Relaxed structures: AgGa2S3I

One point defect at a time was put into AgGa2S3I: S vacancy (next to 3 Ga); Ag vacancy; I vacancy. The perfect cell has 35 atoms. Its lattice was held, and the atoms relaxed.

AgGa2S3I (P1), relaxed in PBEsol:
35
Lattice="-5.227 1.8649 -7.0087 -1.1508 7.4596 7.014 7.5286 1.8649 -7.0193" pbc="T T T"
Ga 1.573 5.595 -10.409
S 2.134 3.73 -9.225
S 2.134 7.46 -9.225
I -1.651 3.73 -7.32
I 4.727 5.595 -7.325
Ag 7.491 1.864 -7.008
Ag 1.113 3.729 -7.002
Ag 1.113 7.459 -7.002
S 1.591 1.864 -5.363
S -4.787 3.729 -5.357
S 1.591 5.594 -5.363
S 1.591 9.324 -5.363
Ga 3.82 1.865 -4.949
Ga -2.558 3.73 -4.944
Ga 3.82 5.595 -4.949
Ga -2.558 7.46 -4.944
S -1.908 1.865 -3.705
S 4.47 3.73 -3.71
S -1.908 5.595 -3.705
S 4.47 7.46 -3.71
S -1.908 9.325 -3.705
Ga 0.422 1.865 -3.395
Ga 0.422 5.595 -3.395
Ga 0.422 9.325 -3.395
S 0.983 3.73 -2.211
S 0.983 7.46 -2.211
I 3.576 5.595 -0.311
I -2.802 7.46 -0.306
I 3.576 9.324 -0.311
Ag -0.038 3.729 0.012
Ag -0.038 7.459 0.012
S 0.44 5.594 1.651
Ga -3.708 7.46 2.07
Ga -0.728 5.595 3.619
S -0.168 7.46 4.804

AgGa2S3I (started in P1), relaxed in r2SCAN:
{"group": "Cm", "cell": {"a": 12.841, "b": 3.75, "c": 7.282, "beta": 98.85}, "sites": [["Ag", "2a", 0.0012, 0, 0.0012], ["Ga", "2a", 0.2359, 0.5, 0.2958], ["Ga", "2a", 0.4887, 0, 0.514], ["I", "2a", 0.2769, 0.5, 0.9643], ["S", "2a", 0.043, 0, 0.6786], ["S", "2a", 0.0574, 0.5, 0.242], ["S", "2a", 0.3028, 0, 0.4645]]}

A neutral S vacancy (next to 3 Ga) in AgGa2S3I (P1), 35-atom cell, relaxed in PBEsol:
34
Lattice="-5.227 1.8649 -7.0087 -1.1508 7.4596 7.014 7.5286 1.8649 -7.0193" pbc="T T T"
Ag 2.209 3.735 -13.862
Ga 1.564 5.602 -10.417
S 2.147 3.726 -9.246
S 2.087 7.485 -9.232
I -1.647 3.723 -7.32
I 4.713 5.619 -7.338
Ag 1.106 3.751 -7.029
Ag 1.094 7.428 -6.995
S 1.639 1.861 -5.369
S 1.598 5.572 -5.358
S 1.606 9.273 -5.35
S -4.758 3.765 -5.328
Ga 3.902 1.863 -5.016
Ga -2.542 3.218 -4.922
Ga 3.826 5.733 -4.944
Ga -2.543 7.318 -4.93
S 4.476 3.765 -3.775
S -1.917 5.379 -3.783
S 4.454 7.669 -3.799
S -1.905 9.291 -3.764
Ga 0.357 5.594 -3.439
Ga 0.408 9.316 -3.413
Ga 0.893 1.862 -3.262
S 0.941 7.435 -2.226
S 0.915 3.765 -2.141
I 3.56 9.312 -0.404
I 3.561 5.582 -0.315
I -2.835 7.475 -0.325
Ag -0.092 7.433 -0.006
Ag -0.08 3.763 0.107
S 0.451 5.642 1.683
Ga -3.708 7.955 2.077
Ga -0.802 5.601 3.593
S -0.296 7.438 4.895

A neutral S vacancy (next to 3 Ga) in AgGa2S3I (P1), 35-atom cell, relaxed in r2SCAN:
34
Lattice="-5.2835 1.8752 -7.2069 -1.1368 7.5008 7.1927 7.557 1.8752 -7.1784" pbc="T T T"
Ag 2.205 3.757 -14.238
Ga 1.534 5.633 -10.697
S 2.072 3.749 -9.524
S 2.01 7.526 -9.515
I -1.68 3.735 -7.461
I 4.728 5.651 -7.455
Ag 1.141 3.804 -7.213
Ag 1.144 7.479 -7.18
S 1.648 1.874 -5.444
S -4.806 3.773 -5.443
S 1.611 5.608 -5.446
S 1.599 9.339 -5.444
Ga 3.912 1.873 -5.131
Ga -2.59 3.228 -5.063
Ga 3.841 5.765 -5.054
Ga -2.57 7.357 -5.058
S 4.506 3.782 -3.909
S -1.928 5.416 -3.93
S 4.486 7.703 -3.926
S -1.917 9.345 -3.917
Ga 0.343 5.623 -3.545
Ga 0.392 9.369 -3.512
Ga 0.928 1.873 -3.339
S 0.879 7.475 -2.33
S 0.833 3.776 -2.242
I 3.561 9.366 -0.352
I 3.589 5.607 -0.251
I -2.85 7.52 -0.285
Ag -0.039 7.444 -0.012
Ag -0.018 3.779 0.113
S 0.479 5.67 1.775
Ga -3.743 8 2.114
Ga -0.801 5.633 3.666
S -0.357 7.489 4.968

A neutral Ag vacancy in AgGa2S3I (P1), 35-atom cell, relaxed in PBEsol:
34
Lattice="-5.227 1.8649 -7.0087 -1.1508 7.4596 7.014 7.5286 1.8649 -7.0193" pbc="T T T"
Ga 1.582 5.602 -10.429
S 2.099 3.733 -9.212
S 2.097 7.477 -9.235
I -1.662 3.732 -7.326
I 4.755 5.58 -7.335
Ag 1.101 3.736 -6.966
Ag 1.172 7.578 -6.936
S 1.623 1.862 -5.395
S -4.832 3.573 -5.396
S 1.582 5.625 -5.39
S 1.552 9.492 -5.405
Ga 3.868 1.864 -4.982
Ga -2.629 3.713 -4.939
Ga 3.817 5.589 -4.945
Ga -2.56 7.472 -4.933
S -1.895 1.873 -3.735
S 4.457 3.734 -3.707
S -1.924 5.589 -3.729
S 4.456 7.459 -3.746
S -1.919 9.322 -3.692
Ga 0.443 1.815 -3.406
Ga 0.409 5.589 -3.398
Ga 0.435 9.33 -3.422
S 0.953 3.716 -2.226
S 0.973 7.459 -2.222
I 3.614 5.605 -0.308
I -2.799 7.461 -0.302
I 3.868 9.322 -0.206
Ag -0.031 7.445 0.033
Ag 0.01 3.611 0.068
S 0.439 5.557 1.617
Ga -3.777 7.473 2.087
Ga -0.728 5.64 3.617
S -0.336 7.457 4.86

A neutral Ag vacancy in AgGa2S3I (P1), 35-atom cell, relaxed in r2SCAN:
34
Lattice="-5.2835 1.8752 -7.2069 -1.1368 7.5008 7.1927 7.557 1.8752 -7.1784" pbc="T T T"
Ga 1.557 5.637 -10.702
S 2.025 3.754 -9.49
S 2.023 7.52 -9.508
I -1.699 3.755 -7.464
I 4.754 5.611 -7.453
Ag 1.144 3.752 -7.154
Ag 1.206 7.621 -7.128
S 1.632 1.874 -5.484
S -4.859 3.629 -5.493
S 1.59 5.653 -5.476
S 1.564 9.508 -5.481
Ga 3.875 1.875 -5.089
Ga -2.655 3.733 -5.065
Ga -2.597 7.511 -5.059
Ga 3.825 5.622 -5.05
S -1.909 1.881 -3.886
S -1.933 5.621 -3.881
S 4.487 7.501 -3.876
S 4.489 3.755 -3.842
S -1.931 9.373 -3.848
Ga 0.431 1.824 -3.505
Ga 0.398 5.62 -3.498
Ga 0.423 9.377 -3.514
S 0.895 3.737 -2.328
S 0.909 7.496 -2.314
I 3.625 5.637 -0.25
I -2.825 7.502 -0.263
I 3.849 9.374 -0.168
Ag 0.021 7.488 0.032
Ag 0.063 3.629 0.05
S 0.46 5.589 1.71
Ga -3.791 7.514 2.139
Ga -0.725 5.672 3.7
S -0.349 7.5 4.929

A neutral I vacancy in AgGa2S3I (P1), 35-atom cell, spin-polarized, relaxed in PBEsol:
34
Lattice="-5.227 1.8649 -7.0087 -1.1508 7.4596 7.014 7.5286 1.8649 -7.0193" pbc="T T T"
Ga 1.679 5.568 -10.413
S 2.119 7.481 -9.227
S 1.676 3.748 -9.006
I -1.537 6.872 -7.282
Ag 1.2 7.594 -6.946
Ag 0.136 3.806 -6.75
S 1.536 1.946 -5.431
S 1.541 5.588 -5.383
S -4.509 3.685 -5.311
S 1.59 9.42 -5.286
Ga -2.143 3.719 -5.137
Ga 3.794 1.882 -5.045
Ga 3.797 5.594 -5.044
Ga -2.536 7.354 -4.941
S 4.559 3.744 -3.873
S 4.488 7.463 -3.797
S -1.935 9.296 -3.828
S -1.866 1.887 -3.618
S -1.87 5.567 -3.633
Ga 0.452 1.844 -3.41
Ga 0.447 5.615 -3.36
Ga 0.374 9.351 -3.323
S 1.017 3.706 -2.218
S 0.999 7.478 -2.174
I -2.763 3.881 -0.378
I 3.634 9.163 -0.381
I -2.749 7.968 -0.231
Ag 0.005 0.142 -0.012
Ag -0.019 3.499 0.008
Ag 0.016 7.409 0.067
S 0.463 5.509 1.596
Ga -3.698 7.54 2.133
Ga -0.707 5.593 3.569
S -0.12 7.443 4.769
